Relaxed surfaces of RbKCO3 (P21/c)

Miller indices refer to the conventional cell with roughly a = 5.8 Å, b = 10.2 Å, c = 6.9 Å, beta = 97.0°. A slab's termination, or an adsorbate's site, needn't be the most stable one. Unless it was free, the lattice is the bulk crystal's, which may come from another functional.

A (001) slab (8 C, 8 K, 24 O and 8 Rb atoms), relaxed in r2SCAN:
48
Lattice="5.8369 0 0 0 10.1324 0 0 0 29.4947" pbc="T T F"
K 1.063 7.515 7.879
O 2.86 8.623 9.242
O 5.101 8.623 9.239
O 1.062 5.497 9.372
C 3.981 9.188 9.574
C 1.063 4.299 9.891
Rb 3.981 5.86 9.903
Rb 1.063 0.932 10.011
O 3.982 0.148 10.246
O 2.176 3.713 10.155
O 5.789 3.716 10.167
K 1.059 7.652 11.166
K 3.98 2.476 11.52
O 2.859 6.532 12.75
O 5.093 6.532 12.745
O 1.057 9.738 12.783
C 3.976 5.92 12.979
Rb 1.058 4.206 13.112
Rb 3.976 9.286 13.086
C 1.058 0.837 13.183
O 2.176 1.454 13.373
O 5.778 1.453 13.382
O 3.977 4.707 13.413
K 1.055 7.558 14.527
K 3.974 2.574 14.967
O 1.052 5.426 16.081
O 2.853 8.678 16.121
O 5.088 8.68 16.112
C 3.971 9.295 16.312
Rb 1.052 0.847 16.408
Rb 3.971 5.926 16.383
C 1.052 4.212 16.516
O 3.971 0.394 16.711
O 2.17 3.6 16.745
O 5.773 3.601 16.749
K 1.049 7.657 17.974
K 3.969 2.48 18.328
O 1.046 9.984 19.249
O 2.852 6.419 19.34
O 5.077 6.416 19.328
Rb 3.965 9.2 19.484
Rb 1.048 4.273 19.592
C 3.965 5.834 19.604
C 1.048 0.944 19.921
O 3.966 4.636 20.123
O 2.169 1.509 20.252
O 5.764 1.509 20.256
K 3.965 2.618 21.616

A (001) slab (8 C, 8 K, 24 O and 8 Rb atoms), relaxed in r2SCAN with the first 22 atoms held:
48
Lattice="5.8369 0 0 0 10.1324 0 0 0 28.899" pbc="T T F"
O 5.244 6.518 12.353
Rb 4.168 9.298 12.647
O 1.235 9.716 12.561
O 2.362 1.511 12.673
C 1.261 0.849 12.823
C 4.172 5.916 12.752
Rb 1.264 4.232 12.928
O 3.071 6.577 12.902
O 4.198 4.649 13.014
O 0.189 1.452 13.221
K 1.033 7.638 14.301
K 3.995 2.494 14.598
O 4.839 8.68 15.678
O 0.831 5.483 15.885
O 1.958 3.555 15.997
Rb 3.764 5.901 15.971
C 0.857 4.217 16.147
C 3.768 9.283 16.076
O 2.667 8.621 16.226
O 3.793 0.417 16.338
Rb 0.86 0.835 16.252
O 5.622 3.614 16.546
K 4.609 2.199 7.819
O 2.7 3.277 9.025
O 5.638 8.598 9.111
O 0.474 3.31 9.302
C 1.63 3.889 9.437
C 4.572 9.203 9.479
O 4.559 0.379 9.57
Rb 4.538 5.876 9.551
Rb 1.63 0.58 9.754
O 3.508 8.551 9.793
O 1.714 5.037 9.992
K 1.457 7.46 10.904
K 4.367 2.559 11.197
K 0.661 7.573 17.702
K 3.572 2.673 17.995
O 3.315 5.095 18.907
O 1.52 1.581 19.106
Rb 3.398 9.552 19.145
Rb 0.491 4.256 19.348
O 0.469 9.754 19.329
C 0.457 0.929 19.42
C 3.399 6.244 19.462
O 4.555 6.822 19.597
O 5.227 1.534 19.788
O 2.329 6.855 19.874
K 0.42 7.933 21.08

A (102) slab (16 C, 16 K, 48 O and 16 Rb atoms), relaxed in r2SCAN:
96
Lattice="10.1324 0 0 0 14.1423 0 0 0 25.9244" pbc="T T F"
O 6.998 5.097 8.001
O 8.201 12.168 8.001
K 7.281 2.596 8.193
K 7.917 9.667 8.193
O 8.294 0.239 8.349
O 6.905 7.31 8.349
C 6.341 6.134 8.387
Rb 9.504 6.125 8.353
Rb 5.694 13.196 8.353
C 8.858 13.205 8.387
O 5.153 6.015 8.859
O 10.046 13.087 8.859
O 3.456 0.508 9.267
O 1.61 7.579 9.267
K 2.822 5.206 9.405
K 2.244 12.277 9.405
Rb 0.785 1.504 9.549
Rb 4.282 8.575 9.549
C 4.108 1.579 9.576
C 0.958 8.65 9.576
O 5.402 1.52 9.697
O 9.796 8.592 9.697
O 3.489 2.684 9.795
O 1.577 9.756 9.795
O 0.416 4.282 10.449
O 4.65 11.353 10.449
O 8.666 3.069 10.6
O 6.533 10.14 10.6
C 9.296 4.182 10.778
C 5.903 11.254 10.778
K 7.631 0.622 10.984
Rb 5.877 4.146 11
K 7.567 7.693 10.984
Rb 9.321 11.217 11
O 8.683 5.212 11.262
O 6.516 12.283 11.262
O 3.57 5.707 12.002
O 1.497 12.778 12.002
Rb 0.883 6.801 12.13
Rb 4.184 13.872 12.13
K 2.436 3.287 12.187
K 2.63 10.359 12.187
C 4.248 6.763 12.31
C 0.818 13.835 12.31
O 1.422 0.829 12.46
O 5.526 6.686 12.477
O 3.644 7.9 12.46
O 9.673 13.757 12.477
O 4.607 2.305 13.448
O 0.46 9.376 13.448
O 6.489 1.091 13.464
O 8.71 8.162 13.464
C 5.885 2.227 13.614
C 9.314 9.298 13.614
K 7.696 5.703 13.738
K 7.502 12.774 13.738
Rb 9.25 2.19 13.794
Rb 5.949 9.261 13.794
O 6.563 3.284 13.922
O 8.636 10.355 13.922
O 1.449 3.779 14.663
O 3.617 10.85 14.663
K 2.565 1.298 14.94
Rb 4.255 4.845 14.925
K 2.501 8.369 14.94
Rb 0.811 11.916 14.925
C 0.837 4.808 15.147
C 4.23 11.879 15.147
O 1.466 5.922 15.324
O 3.6 12.993 15.324
O 9.716 4.709 15.476
O 5.482 11.78 15.476
O 6.643 6.306 16.129
O 8.555 13.377 16.129
O 0.336 0.399 16.227
O 4.73 7.47 16.227
C 9.175 0.341 16.348
C 6.024 7.412 16.348
Rb 5.851 0.416 16.376
Rb 9.348 7.487 16.376
K 7.311 3.784 16.519
K 7.888 10.856 16.519
O 8.522 1.412 16.658
O 6.676 8.483 16.658
O 4.98 2.975 17.066
O 0.086 10.046 17.066
C 3.791 2.857 17.538
C 1.275 9.928 17.538
O 3.228 1.681 17.575
Rb 0.628 2.865 17.572
O 1.839 8.752 17.575
Rb 4.438 9.937 17.572
K 2.851 6.395 17.731
K 2.215 13.466 17.731
O 3.135 3.894 17.923
O 1.931 10.965 17.923

A (100) slab (8 C, 8 K, 24 O and 8 Rb atoms), relaxed in r2SCAN:
48
Lattice="6.6974 0 0 0 10.1324 0 0 0 26.6069" pbc="T T F"
O 0.064 5.682 8.529
O 3.413 9.516 8.529
Rb 2.655 6.23 8.909
Rb 6.004 8.969 8.909
O 1.578 0.575 8.993
K 3.641 2.219 9.023
K 0.292 2.847 9.023
O 4.927 4.492 8.993
C 5.674 5.54 9.176
C 2.325 9.659 9.176
O 5.295 6.429 10.054
O 1.946 8.77 10.054
O 5.436 1.509 10.75
O 2.087 3.557 10.75
C 5.173 0.817 11.809
C 1.825 4.249 11.809
O 2.127 5.506 11.844
O 5.476 9.692 11.844
Rb 1.58 0.873 11.904
Rb 4.929 4.194 11.904
K 0.342 7.492 11.868
K 3.69 7.706 11.868
O 4.639 1.387 12.841
O 1.29 3.679 12.841
O 5.408 6.454 13.765
O 2.059 8.745 13.765
K 3.007 2.426 14.739
K 6.356 2.64 14.739
Rb 1.769 5.939 14.703
Rb 5.117 9.26 14.703
O 1.222 0.44 14.763
O 4.571 4.626 14.763
C 4.873 5.883 14.798
C 1.524 9.316 14.798
O 4.61 6.575 15.857
O 1.261 8.623 15.857
O 4.751 1.362 16.553
O 1.402 3.704 16.553
C 4.372 0.473 17.431
C 1.023 4.593 17.431
O 1.771 5.641 17.614
K 6.405 7.285 17.584
K 3.056 7.914 17.584
O 5.119 9.558 17.614
Rb 0.693 1.163 17.698
Rb 4.042 3.903 17.698
O 3.284 0.616 18.078
O 6.633 4.45 18.078

A (101) slab (12 C, 12 K, 36 O and 12 Rb atoms), relaxed in r2SCAN:
72
Lattice="9.4001 0 0 0 10.1324 0 0 0 28.0434" pbc="T T F"
K 6.823 9.975 7.429
O 5.087 8.218 8.013
O 0.676 1.663 8.735
C 9.01 1.003 8.932
C 4.431 8.914 8.876
O 8.991 9.84 8.923
Rb 9.23 4.243 9.048
Rb 4.499 5.771 9.089
O 4.798 10.13 9.139
O 7.874 1.632 9.152
O 3.434 8.391 9.512
K 0.901 7.776 9.834
K 5.502 2.325 9.944
O 6.853 4.584 10.614
O 2.118 5.473 10.623
O 8.098 6.448 10.579
Rb 2.398 0.804 10.738
O 3.383 3.625 10.669
C 2.276 4.222 10.939
C 7.018 5.839 10.913
Rb 7.054 9.196 10.992
O 1.308 3.586 11.512
O 6.071 6.468 11.537
K 8.3 2.483 11.829
K 3.626 7.524 11.993
O 5.933 1.388 12.421
O 1.252 8.618 12.403
O 0.163 0.394 12.819
C 4.992 0.736 13.028
Rb 5.054 4.115 13.033
Rb 0.33 5.891 13.036
C 0.282 9.25 12.977
O 5.043 9.58 13.091
O 4.016 1.375 13.582
O 8.831 8.609 13.711
K 1.572 2.425 13.935
K 6.339 7.491 14.109
O 8.479 3.543 14.332
O 3.894 6.441 14.462
Rb 7.581 0.825 15.007
O 2.868 4.514 14.953
C 2.918 5.802 15.016
Rb 2.857 9.181 15.01
C 7.629 4.184 15.066
O 7.747 5.46 15.224
O 6.658 3.552 15.64
O 1.977 6.454 15.622
K 4.284 2.458 16.05
K 9.011 7.55 16.215
O 1.839 1.402 16.507
O 6.602 8.652 16.532
C 0.893 0.773 17.13
Rb 0.857 4.13 17.052
C 5.635 9.288 17.104
Rb 5.513 5.87 17.305
O 5.793 0.407 17.421
O 4.528 8.691 17.375
O 1.057 9.65 17.429
O 9.212 1.382 17.465
K 2.408 7.391 18.1
K 7.009 2.709 18.21
O 4.477 3.325 18.531
O 3.112 5.063 18.905
O 0.036 6.699 18.892
Rb 3.412 0.705 18.954
Rb 8.08 9.309 18.996
O 8.32 4.773 19.121
C 8.301 6.069 19.112
C 3.48 3.848 19.168
O 7.234 6.729 19.308
O 2.824 3.151 20.031
K 1.088 4.908 20.614
